Relaxed structures from a DFT study of an N vacancy near the interface of SiO2 on Si3N4

They can include metastable forms and reference structures, such as a clean host or a free molecule. Learned potentials proposed many of the starting structures, and made any amorphous part.

A periodic cell (H11N80O75Si97, charge -3), relaxed in r2SCAN:
263
Lattice="11.3 0 0 0 11.3 0 0.0291 0.0511 25.4063" pbc="T T T"
O 6.285 10.058 0.114
Si 6.862 8.542 0.221
N 1.759 6.401 0.321
Si 3.209 9.636 0.317
O 8.979 5.87 0.36
N 10.699 7.8 0.424
O 10.484 10.513 0.359
Si 9.63 2.164 0.726
O 5.004 5.828 0.741
N 4.18 8.261 0.78
O 11.085 2.868 0.918
N 1.671 9.189 0.902
Si 1.15 1.935 1.073
Si 6.133 4.708 1.074
N 3.775 11.04 1.086
N 8.303 3.019 1.302
Si 3.468 3.764 1.327
Si 5.511 10.824 1.281
Si 9.996 6.552 1.434
N 6.278 0.954 1.589
O 2.561 2.458 1.648
N 5.087 3.422 1.672
N 6.634 7.857 1.78
N 9.265 0.791 1.876
Si 10.625 11.043 1.935
N 11.183 5.431 1.993
Si 1.504 6.058 1.955
Si 7.767 1.519 2.098
N 0.661 0.812 2.236
N 2.693 4.908 2.304
Si 5.033 8.293 2.346
N 7.109 5.202 2.419
Si 1.327 9.088 2.631
Si 5.498 2.07 2.703
Si 8.032 3.815 2.828
N 5.22 9.927 2.769
N 9.146 7.048 2.903
N 11.001 9.68 2.894
Si 3.764 10.878 2.892
Si 7.395 6.85 2.957
H 10.282 8.976 3.026
N 1.508 7.431 3.074
N 7.049 2.469 3.406
H 3.664 6.713 3.424
N 4.328 1.097 3.549
Si 10.976 4.556 3.481
N 4.397 7.372 3.638
N 2.401 10.072 3.572
N 0.874 3.356 3.731
N 9.484 3.78 3.75
Si 2.41 4.177 3.836
Si 0.683 1.627 3.882
H 9.68 1.603 4.292
N 6.806 7.332 4.54
N 10.511 1.122 4.598
N 11.173 5.957 4.629
Si 9.666 6.69 4.577
N 3.618 3.406 4.658
N 2.447 5.497 4.835
Si 1.424 6.79 4.753
N 1.966 1.061 4.876
Si 3.544 1.779 4.956
N 8.446 5.515 5.134
Si 5.218 7.135 5.143
Si 1.942 10.648 5.201
H 7.354 2.469 5.292
Si 9.037 3.974 5.481
N 9.212 7.784 5.82
Si 7.756 6.821 5.907
N 0.441 10.284 5.909
Si 10.409 0.146 5.987
N 8.054 2.695 6
N 4.925 5.627 5.961
Si 3.45 4.697 6.087
N 1.891 7.707 6.141
H 10.966 4.873 6.311
N 3.159 10.185 6.329
N 8.973 10.617 6.408
N 4.221 1.558 6.509
N 5.042 8.244 6.505
H 5.617 10.691 6.517
N 10.258 4.212 6.607
Si 3.362 8.528 6.8
Si 9.174 8.968 7.049
Si 4.372 11.239 7.059
N 2.239 5.197 7.4
Si 5.796 5.296 7.433
N 6.996 6.596 7.4
N 10.849 0.725 7.497
Si 4.376 3.031 7.49
Si 7.474 2.531 7.626
N 6.097 3.589 7.685
Si 1.804 6.812 7.688
N 7.548 9.211 7.747
Si 0.643 10.549 7.67
Si 6.249 8.153 7.843
Si 7.945 10.911 7.826
N 6.854 0.963 8.058
Si 10.325 3.791 8.233
N 1.837 0.351 8.261
N 0.657 3.173 8.312
N 3.135 7.698 8.301
Si 0.649 1.519 8.496
N 9.011 2.706 8.492
Si 2.043 4.088 8.678
N 0.444 7.069 8.728
Si 10.996 8.687 8.808
N 4.348 11.18 8.773
N 3.39 3.076 8.943
N 4.901 5.613 8.852
N 8.97 11.077 9.21
Si 5.715 0.662 9.467
Si 9.493 1.413 9.531
N 10.213 4.948 9.506
Si 4.245 7.065 9.45
N 5.551 8.208 9.46
H 5.19 4.971 9.581
Si 2.795 11.176 9.602
N 11.134 1.302 10.009
N 1.695 4.981 10.138
Si 0.222 5.899 10.062
N 2.315 9.694 10.082
H 9.475 4.731 10.162
N 6.538 10.679 10.291
N 5.273 1.851 10.493
Si 3.722 2.396 10.548
N 10.931 8.894 10.577
Si 8.106 11.185 10.68
N 2.413 1.22 10.814
H 8.805 7.333 10.824
Si 5.871 9.215 10.818
N 8.495 1.587 10.914
N 3.82 6.577 11.058
Si 1.248 9.349 11.244
Si 0.714 0.971 11.398
Si 2.848 5.137 11.391
Si 9.997 7.801 11.547
N 11.128 6.47 11.689
N 3.607 3.651 11.802
O 7.056 8.807 11.926
N 4.531 9.224 11.963
N 0.829 10.722 12.235
Si 3.713 7.751 12.298
N 8.717 10.837 12.277
N 1.986 8.151 12.401
Si 9.084 1.262 12.456
N 10.77 1.727 12.604
O 2.099 5.54 12.791
O 5.668 4.806 12.949
Si 1.058 6.777 12.867
Si 7.42 10.023 12.979
N 6.074 11.142 13.069
N 9.654 8.314 13.177
Si 4.529 3.65 13.264
Si 4.599 10.307 13.312
H 10.142 9.189 13.356
O 3.202 11.098 13.533
O 8.018 1.763 13.623
O 5.364 2.344 13.717
Si 1.614 10.77 13.726
O 7.503 6.825 13.829
N 4.648 7.121 13.762
Si 6.499 1.245 13.943
Si 6.032 6.07 13.876
Si 0.113 1.975 14.122
O 1.177 3.184 14.23
Si 8.483 8.022 14.399
O 0.719 6.969 14.476
O 0.935 0.659 14.583
N 7.601 9.491 14.627
O 3.603 3.885 14.66
O 1.343 9.529 14.716
N 4.859 9.625 14.926
O 10.267 2.246 15.228
Si 4.482 7.997 15.233
O 6.24 5.297 15.311
Si 2.261 3.369 15.418
Si 1.441 8.091 15.404
O 6.453 0.601 15.475
Si 6.327 10.255 15.59
O 2.978 7.738 15.758
O 9.209 7.772 15.84
O 2.455 1.928 16.23
O 5.52 7.465 16.404
O 1.531 4.395 16.514
Si 6.312 6.076 16.706
Si 10.272 1.999 16.805
O 10.459 5.765 16.829
O 0.79 8.244 16.889
O 0.121 0.962 17.248
O 8.793 1.516 17.186
Si 9.316 6.855 17.158
O 6.254 10.008 17.224
Si 1.73 0.907 17.314
O 7.804 6.263 17.332
Si 0.194 4.675 17.419
O 2.005 10.578 17.462
O 10.599 3.349 17.609
O 5.522 5.144 17.736
Si 1.237 9.263 18.074
O 4.731 2.784 18.342
Si 8.012 1.787 18.558
O 7.329 3.261 18.582
O 9.709 7.575 18.583
Si 5.882 10.775 18.594
O 4.416 0.153 18.731
O 2.298 1.565 18.697
Si 5.842 3.911 18.701
O 6.854 0.728 18.769
O 11.14 9.756 18.755
O 0.555 5.141 18.918
Si 3.861 1.637 19.089
O 2.092 8.389 19.189
Si 10.013 8.872 19.515
O 9.081 1.488 19.73
O 8.589 9.594 19.761
O 6.059 9.825 19.912
O 5.74 4.587 20.162
O 3.822 6.527 20.185
Si 0.73 4.957 20.507
Si 2.499 7.448 20.467
O 3.937 2.099 20.639
O 1.833 3.784 20.695
Si 7.389 9.813 20.845
O 1.318 6.418 20.953
O 10.611 8.723 21.035
Si 4.828 5.576 21.057
Si 8.978 0.96 21.256
O 10.656 4.51 21.304
Si 3.122 3.207 21.487
O 7.677 11.29 21.508
O 10.251 11.333 21.617
O 2.887 8.417 21.719
O 3.982 4.507 21.943
O 5.79 6.504 21.937
O 7.292 8.655 21.978
O 8.952 2.374 22.053
Si 10.847 9.921 22.139
O 1.128 10.22 22.357
Si 10.054 3.503 22.475
O 2.652 2.402 22.783
Si 6.818 7.346 22.853
O 11.29 2.603 22.973
Si 2.183 9.152 22.971
O 8.087 6.407 23.246
O 10.144 9.428 23.499
Si 1.406 2.86 23.683
O 9.362 4.285 23.71
O 1.434 4.545 23.719
O 1.256 8.104 23.792
O 3.654 6.464 23.977
O 3.214 9.765 24.063
Si 8.332 5.307 24.44
N 6.1 7.714 24.354
Si 2.512 5.433 24.576
H 9.524 1.719 24.761
O 1.494 1.796 24.899
O 6.929 4.681 24.995
Si 4.697 7.077 25.102
Si 9.952 9.206 25.094
O 3.32 4.161 25.172
O 8.423 8.82 25.275
Si 1.057 7.931 25.394

A periodic cell (H11N80O75Si97, charge -3), relaxed in r2SCAN:
263
Lattice="11.3 0 0 0 11.3 0 0.0291 0.0511 25.4063" pbc="T T T"
O 6.254 10.073 0.113
Si 6.84 8.562 0.214
O 8.969 5.866 0.337
N 1.742 6.42 0.316
Si 3.185 9.648 0.32
O 10.471 10.533 0.332
N 10.675 7.812 0.403
Si 9.599 2.175 0.703
O 4.988 5.837 0.724
N 4.156 8.271 0.775
O 11.053 2.882 0.891
N 1.646 9.2 0.899
Si 1.124 1.957 1.056
Si 6.115 4.714 1.057
N 3.746 11.053 1.089
N 8.273 3.028 1.287
Si 3.447 3.787 1.324
Si 5.48 10.834 1.286
Si 9.977 6.56 1.41
N 6.251 0.962 1.588
O 2.53 2.488 1.639
N 5.064 3.432 1.662
N 9.239 0.801 1.847
N 6.609 7.872 1.769
Si 10.604 11.061 1.911
N 11.17 5.448 1.977
Si 1.488 6.08 1.953
Si 7.742 1.527 2.09
N 0.641 0.831 2.213
N 2.689 4.939 2.307
Si 5.008 8.302 2.342
N 7.086 5.212 2.402
Si 1.295 9.106 2.63
Si 5.473 2.08 2.698
Si 8.008 3.827 2.812
N 5.185 9.934 2.771
Si 7.375 6.86 2.936
N 9.124 7.05 2.868
N 10.966 9.696 2.865
Si 3.728 10.886 2.898
H 10.239 9.009 3.029
N 1.489 7.449 3.08
N 7.027 2.483 3.396
H 3.646 6.708 3.4
N 4.298 1.11 3.544
Si 10.953 4.579 3.466
N 4.369 7.374 3.626
N 2.353 10.101 3.57
N 0.857 3.385 3.703
N 9.454 3.814 3.735
Si 2.391 4.197 3.832
Si 0.669 1.66 3.852
H 9.675 1.721 4.208
N 10.48 1.217 4.543
Si 9.654 6.725 4.545
N 6.78 7.323 4.515
N 11.154 5.973 4.613
N 3.594 3.415 4.657
Si 1.399 6.796 4.759
N 1.927 1.09 4.87
Si 3.511 1.785 4.949
N 2.418 5.5 4.855
Si 5.2 7.134 5.125
N 8.467 5.557 5.163
Si 1.864 10.68 5.208
H 7.338 2.492 5.282
Si 9.023 4 5.476
N 9.18 7.88 5.705
N 0.319 10.327 5.823
Si 10.284 0.247 5.911
Si 7.765 6.887 5.885
N 8.025 2.734 5.996
N 4.898 5.633 5.958
Si 3.433 4.687 6.084
N 1.865 7.693 6.169
N 8.765 10.814 6.204
H 10.983 4.835 6.294
N 3.127 10.18 6.271
N 4.176 1.551 6.509
N 5.032 8.253 6.476
H 5.573 10.68 6.54
N 10.28 4.164 6.58
Si 3.352 8.537 6.761
Si 9.259 9.176 6.85
Si 4.312 11.223 7.036
N 2.202 5.165 7.436
Si 5.799 5.313 7.408
N 6.996 6.617 7.375
N 10.688 0.722 7.477
Si 4.366 3.027 7.476
Si 7.441 2.543 7.619
Si 0.237 10.344 7.608
N 6.072 3.603 7.67
Si 1.838 6.788 7.714
N 7.565 9.246 7.651
Si 7.877 10.952 7.728
Si 6.276 8.188 7.802
N 6.77 0.983 8.042
N 1.658 0.143 8.192
Si 10.343 3.744 8.209
N 0.649 3.071 8.322
N 3.165 7.72 8.291
Si 0.585 1.394 8.45
N 8.972 2.731 8.496
Si 2.018 4.013 8.689
N 4.906 5.606 8.835
N 4.254 11.128 8.767
N 3.392 3.037 8.938
N 0.643 7.112 8.944
N 8.883 11.109 9.148
Si 0.635 8.815 9.3
Si 5.66 0.622 9.444
Si 4.273 7.055 9.434
N 5.571 8.202 9.442
Si 9.453 1.408 9.502
H 5.169 4.936 9.547
N 10.303 4.932 9.457
Si 2.671 11.116 9.507
H 9.372 5.283 9.642
N 11.097 1.217 10.007
Si 0.286 5.841 10.124
N 2.064 9.606 10.081
N 1.696 4.851 10.193
N 6.502 10.66 10.279
N 5.255 1.796 10.498
Si 3.71 2.332 10.528
Si 8.075 11.176 10.637
N 2.391 1.124 10.746
H 8.913 7.332 10.829
N 11.084 8.884 10.838
Si 5.866 9.198 10.807
N 8.483 1.567 10.917
N 3.814 6.556 11.046
Si 0.699 0.95 11.396
Si 2.877 5.076 11.4
Si 10.077 7.752 11.625
Si 1.305 9.343 11.555
N 3.618 3.579 11.807
N 11.188 6.402 11.76
O 7.027 8.765 11.929
N 4.492 9.226 11.945
N 8.719 10.787 12.23
Si 3.779 7.697 12.328
Si 9.09 1.213 12.438
N 0.954 10.78 12.369
N 2.076 8.112 12.54
N 10.78 1.678 12.62
O 2.176 5.504 12.826
O 5.683 4.767 12.941
Si 1.117 6.717 12.934
Si 7.431 9.985 12.964
N 6.095 11.111 13.067
N 9.678 8.274 13.231
Si 4.554 3.601 13.262
Si 4.615 10.3 13.32
H 10.122 9.177 13.384
O 8.055 1.697 13.64
O 3.275 11.177 13.624
O 5.406 2.315 13.725
O 7.54 6.78 13.848
N 4.713 7.085 13.757
Si 6.528 1.205 13.95
Si 6.078 6.013 13.881
Si 1.698 10.839 13.871
Si 0.112 1.974 14.139
O 1.218 3.148 14.206
Si 8.49 7.996 14.431
O 0.76 6.953 14.527
N 7.61 9.466 14.621
O 0.911 0.668 14.698
O 3.634 3.848 14.662
O 1.46 9.537 14.786
N 4.876 9.585 14.916
O 10.283 2.309 15.241
Si 4.531 7.956 15.231
O 6.274 5.237 15.314
Si 2.283 3.35 15.416
Si 1.509 8.076 15.441
O 6.464 0.567 15.48
Si 6.337 10.224 15.592
O 3.038 7.672 15.777
O 9.19 7.775 15.887
O 2.472 1.926 16.257
O 5.593 7.434 16.38
O 1.538 4.384 16.493
Si 6.349 6.029 16.704
Si 10.273 2.035 16.818
O 10.493 5.777 16.821
O 0.84 8.233 16.912
O 8.787 1.553 17.166
Si 9.329 6.833 17.182
O 6.238 9.981 17.224
Si 1.721 0.923 17.342
O 0.112 0.995 17.277
O 7.834 6.196 17.345
Si 0.219 4.684 17.419
O 1.992 10.595 17.484
O 10.602 3.377 17.635
O 5.519 5.134 17.732
Si 1.239 9.272 18.095
O 4.725 2.784 18.35
Si 8.006 1.787 18.545
O 7.32 3.258 18.596
O 9.713 7.548 18.608
Si 5.875 10.769 18.587
O 4.412 0.155 18.732
O 6.854 0.718 18.732
O 2.292 1.574 18.724
Si 5.835 3.909 18.711
O 11.122 9.747 18.743
O 0.599 5.162 18.907
Si 3.86 1.638 19.104
O 2.094 8.414 19.216
Si 10.007 8.863 19.52
O 9.081 1.474 19.705
O 8.58 9.582 19.755
O 6.053 9.829 19.91
O 5.735 4.598 20.163
O 3.815 6.533 20.185
Si 0.741 4.968 20.502
Si 2.5 7.46 20.483
O 3.946 2.102 20.651
O 1.843 3.795 20.691
Si 7.384 9.818 20.841
O 1.316 6.43 20.962
O 10.613 8.726 21.034
Si 4.823 5.586 21.06
Si 8.979 0.964 21.237
O 10.657 4.518 21.277
Si 3.126 3.215 21.492
O 7.675 11.299 21.491
O 10.25 11.339 21.6
O 2.893 8.426 21.732
O 3.986 4.515 21.949
O 5.781 6.521 21.931
O 8.949 2.385 22.019
O 7.284 8.669 21.979
Si 10.843 9.93 22.134
O 1.124 10.231 22.347
Si 10.047 3.515 22.45
O 2.646 2.415 22.784
Si 6.805 7.362 22.852
O 11.283 2.618 22.953
Si 2.176 9.166 22.974
O 8.073 6.421 23.236
O 10.125 9.44 23.484
Si 1.393 2.879 23.674
O 9.342 4.294 23.677
O 1.419 4.564 23.703
O 1.24 8.12 23.785
O 3.634 6.48 23.967
O 3.199 9.785 24.066
N 6.08 7.731 24.346
Si 8.315 5.311 24.42
Si 2.492 5.453 24.569
H 9.488 1.739 24.735
O 1.477 1.813 24.886
O 6.91 4.688 24.975
Si 4.678 7.092 25.094
Si 9.931 9.223 25.082
O 3.294 4.18 25.168
O 8.399 8.844 25.262
Si 1.035 7.947 25.387

A periodic cell (H11N80O75Si97, charge -2, net moment 1 μB), relaxed in r2SCAN:
263
Lattice="11.3 0 0 0 11.3 0 0.0291 0.0511 25.4063" pbc="T T T"
O 6.271 10.132 0.134
Si 6.842 8.612 0.228
O 8.98 5.882 0.338
N 1.775 6.461 0.327
Si 3.189 9.718 0.315
O 10.457 10.571 0.349
N 10.694 7.844 0.409
Si 9.603 2.218 0.713
O 4.976 5.897 0.758
N 4.159 8.345 0.798
O 11.055 2.922 0.929
N 1.645 9.263 0.875
Si 1.121 1.99 1.076
Si 6.102 4.768 1.064
N 3.751 11.129 1.096
N 8.27 3.069 1.285
Si 3.452 3.803 1.31
Si 5.482 10.893 1.294
Si 9.988 6.587 1.394
N 6.246 1.017 1.623
O 2.538 2.508 1.656
N 5.062 3.484 1.697
N 6.601 7.941 1.799
N 9.24 0.851 1.875
Si 10.595 11.104 1.921
N 11.19 5.48 1.972
Si 1.506 6.113 1.95
Si 7.746 1.579 2.101
N 0.64 0.869 2.244
N 2.692 4.938 2.312
N 7.087 5.255 2.396
Si 5.006 8.388 2.368
Si 1.29 9.181 2.592
Si 5.489 2.14 2.726
Si 8.018 3.878 2.803
N 5.18 10.026 2.797
Si 7.37 6.896 2.924
N 9.123 7.07 2.853
N 10.962 9.743 2.875
Si 3.729 10.996 2.908
N 1.465 7.523 3.047
H 10.248 9.033 3
N 7.04 2.544 3.412
Si 10.964 4.596 3.441
H 3.573 6.874 3.447
N 2.353 10.171 3.534
N 4.282 1.247 3.627
N 0.864 3.402 3.725
N 9.482 3.819 3.707
N 4.369 7.453 3.66
Si 2.365 4.22 3.838
Si 0.689 1.673 3.89
H 9.683 1.632 4.23
Si 9.632 6.709 4.51
N 6.779 7.313 4.523
N 10.52 1.217 4.605
N 11.146 5.993 4.602
N 2.403 5.649 4.707
Si 1.334 6.906 4.706
N 1.953 1.115 4.934
N 3.42 3.505 4.968
Si 3.519 1.845 5.122
N 8.438 5.523 5.112
Si 5.214 7.169 5.137
H 7.403 2.443 5.24
Si 1.896 10.686 5.176
Si 9.047 3.99 5.443
N 9.178 7.827 5.696
N 0.384 10.282 5.824
Si 10.358 0.188 5.936
Si 3.295 4.97 5.947
Si 7.769 6.849 5.878
N 8.092 2.689 5.954
N 4.856 5.636 6.009
N 1.875 7.7 6.161
N 3.161 10.148 6.202
N 8.875 10.707 6.215
H 10.889 4.96 6.335
H 5.641 10.715 6.261
N 5.065 8.259 6.498
N 10.248 4.22 6.593
N 4.24 1.545 6.656
Si 3.378 8.53 6.759
Si 9.347 9.052 6.899
Si 4.401 11.13 6.912
N 2.25 5.157 7.338
Si 5.814 5.272 7.424
N 6.998 6.569 7.365
N 10.775 0.644 7.51
Si 7.546 2.476 7.565
N 6.136 3.562 7.631
Si 0.413 10.367 7.605
Si 1.844 6.8 7.693
N 7.607 9.195 7.68
Si 8.017 10.872 7.715
Si 6.31 8.158 7.83
N 6.87 0.878 7.909
Si 4.747 2.569 8.066
N 1.761 0.149 8.181
N 0.663 3.052 8.243
Si 10.351 3.714 8.196
N 3.196 7.673 8.267
Si 0.642 1.372 8.498
N 9.026 2.653 8.483
Si 1.985 4.031 8.606
N 4.379 10.833 8.615
N 4.921 5.558 8.84
N 3.352 3.138 8.864
N 0.633 7.081 8.888
Si 5.753 0.398 9.211
N 8.92 11.087 9.194
Si 0.629 8.793 9.276
Si 4.298 7.027 9.433
N 10.308 4.886 9.454
N 5.605 8.157 9.463
Si 2.794 10.991 9.45
Si 9.517 1.384 9.585
H 5.255 4.973 9.597
N 5.208 1.905 9.667
H 9.371 5.181 9.697
N 2.089 9.53 10.041
N 11.184 1.253 10.059
N 1.711 4.872 10.101
Si 0.275 5.829 10.103
N 6.479 10.67 10.326
Si 3.678 2.305 10.393
N 2.679 0.957 10.637
Si 8.079 11.166 10.669
H 8.914 7.325 10.805
N 11.089 8.868 10.808
Si 5.853 9.165 10.835
N 8.457 1.559 10.933
N 3.835 6.523 11.026
Si 2.899 5.041 11.323
Si 0.784 1.112 11.541
Si 1.313 9.351 11.531
Si 10.073 7.745 11.611
N 3.695 3.526 11.685
N 11.184 6.384 11.727
O 7.017 8.747 11.935
N 4.473 9.193 11.944
Si 3.765 7.659 12.321
N 0.983 10.789 12.339
N 8.659 10.782 12.262
Si 9.001 1.211 12.503
N 2.068 8.072 12.501
N 10.617 1.652 12.705
O 2.173 5.438 12.741
O 5.645 4.721 12.947
Si 1.126 6.672 12.899
Si 7.39 9.962 12.993
N 6.04 11.076 13.065
Si 4.499 3.569 13.246
N 9.652 8.254 13.216
Si 4.569 10.258 13.341
H 10.12 9.139 13.402
O 7.928 1.7 13.663
O 5.3 2.239 13.652
N 4.686 7.041 13.748
O 3.255 11.154 13.659
O 7.511 6.75 13.838
Si 6.054 5.973 13.886
Si 1.663 10.839 13.869
Si 6.434 1.162 13.979
Si 0.044 1.963 14.157
O 1.132 3.162 14.242
Si 8.466 7.964 14.427
O 0.766 6.905 14.49
O 3.566 3.819 14.614
N 7.571 9.432 14.637
O 0.864 0.652 14.705
O 1.426 9.502 14.745
N 4.843 9.533 14.921
Si 4.498 7.907 15.23
O 10.248 2.31 15.295
O 6.252 5.198 15.316
Si 2.225 3.335 15.42
Si 1.48 8.049 15.418
O 6.369 0.523 15.498
Si 6.288 10.175 15.621
O 3.004 7.631 15.765
O 9.177 7.742 15.873
O 2.44 1.916 16.256
O 5.569 7.396 16.369
O 1.53 4.38 16.518
Si 6.332 5.997 16.707
O 10.477 5.759 16.834
Si 10.254 2.03 16.861
O 0.814 8.219 16.889
O 8.762 1.551 17.195
Si 9.311 6.816 17.184
O 6.194 9.946 17.25
Si 1.696 0.91 17.346
O 0.087 0.977 17.307
O 7.817 6.176 17.339
Si 0.207 4.675 17.443
O 1.975 10.58 17.468
O 10.603 3.364 17.689
O 5.499 5.114 17.738
Si 1.218 9.258 18.076
O 4.702 2.775 18.372
Si 7.977 1.779 18.569
O 7.292 3.247 18.629
O 9.68 7.548 18.607
Si 5.846 10.755 18.609
O 6.834 0.698 18.74
O 2.271 1.56 18.728
Si 5.81 3.901 18.734
O 11.105 9.732 18.732
O 4.387 0.145 18.758
O 0.591 5.184 18.923
Si 3.833 1.629 19.121
O 2.076 8.405 19.201
Si 9.988 8.862 19.519
O 9.056 1.476 19.727
O 8.567 9.588 19.768
O 6.034 9.823 19.935
O 5.715 4.608 20.179
O 3.809 6.549 20.197
Si 0.728 4.987 20.515
Si 2.49 7.473 20.482
O 3.915 2.104 20.668
O 1.821 3.806 20.713
Si 7.372 9.827 20.853
O 1.312 6.445 20.982
O 10.602 8.739 21.036
Si 4.809 5.601 21.075
Si 8.962 0.972 21.256
O 10.642 4.539 21.294
Si 3.11 3.228 21.503
O 7.661 11.305 21.512
O 10.238 0.054 21.619
O 2.891 8.456 21.721
O 8.939 2.393 22.04
O 3.965 4.531 21.965
O 5.764 6.532 21.961
O 7.276 8.685 21.999
Si 10.837 9.943 22.132
O 1.116 10.253 22.353
Si 10.03 3.532 22.456
O 2.636 2.439 22.808
Si 6.79 7.384 22.866
O 11.268 2.647 22.98
Si 2.183 9.198 22.964
O 8.062 6.45 23.255
O 10.131 9.456 23.496
Si 1.382 2.908 23.686
O 9.319 4.306 23.688
O 1.415 4.593 23.736
O 1.263 8.14 23.784
O 3.648 6.524 23.982
O 3.205 9.827 24.062
Si 8.305 5.334 24.423
N 6.08 7.776 24.371
Si 2.509 5.485 24.567
H 9.51 1.764 24.752
O 1.467 1.848 24.91
O 6.892 4.731 24.99
Si 4.674 7.15 25.118
Si 9.937 9.254 25.089
O 3.322 4.212 25.163
O 8.409 8.868 25.303
Si 1.053 7.982 25.38
